Relaxed structures: I41md NbAs(001) on Fm-3m Ir(100)

5 cells of NbAs(001) on 8 of Ir(100), with [120] along [001]; the film is strained by −0.7% and −0.7% in the plane and +0.9% along its normal. The learned potential PET-MAD placed the film on the substrate, for up to three pairs of terminations. DFT then relaxed up to 6 Å on each side of the interface, with the rest of the substrate held and the rest of the film rigid, and the same atoms of each slab alone.

The strained slab of I41md NbAs(001) alone (20 As and 20 Nb atoms), relaxed in r2SCAN+rVV10:
40
Lattice="5.4201 5.4201 0 -5.4201 5.4201 0 0 0 23.04" pbc="T T F"
Nb 0.708 6.42 6.59
Nb -2.343 7.641 6.594
Nb -0.279 3.388 6.675
Nb -3.528 4.36 6.73
Nb 4.092 5.3 6.692
As 0.827 1.155 7.384
As 2.964 7.537 7.356
As 1.905 4.335 7.526
As -1.394 5.459 7.57
As -0.233 8.624 7.55
Nb -0.814 1.63 9.404
Nb 3.526 3.79 9.491
Nb 0.273 4.884 9.492
Nb -2.997 5.981 9.483
Nb 1.374 8.117 9.47
As -1.896 3.79 10.448
As 0.269 10.306 10.448
As 1.336 2.715 10.456
As 2.46 5.962 10.453
As -0.809 7.048 10.471
Nb 0.815 1.086 12.415
Nb 1.899 4.338 12.415
Nb -1.354 5.423 12.415
Nb 2.983 7.591 12.415
Nb -0.27 8.675 12.415
As -0.27 3.253 13.402
As -3.522 4.337 13.402
As 4.066 5.421 13.402
As 0.814 6.505 13.402
As -2.438 7.589 13.402
Nb 1.357 2.708 15.403
Nb -1.895 3.792 15.403
Nb 2.441 5.96 15.403
Nb -0.811 7.044 15.403
Nb 0.273 10.296 15.403
As -0.813 1.623 16.346
As 3.523 3.792 16.346
As 0.271 4.875 16.346
As -2.981 5.96 16.346
As 1.355 8.127 16.346
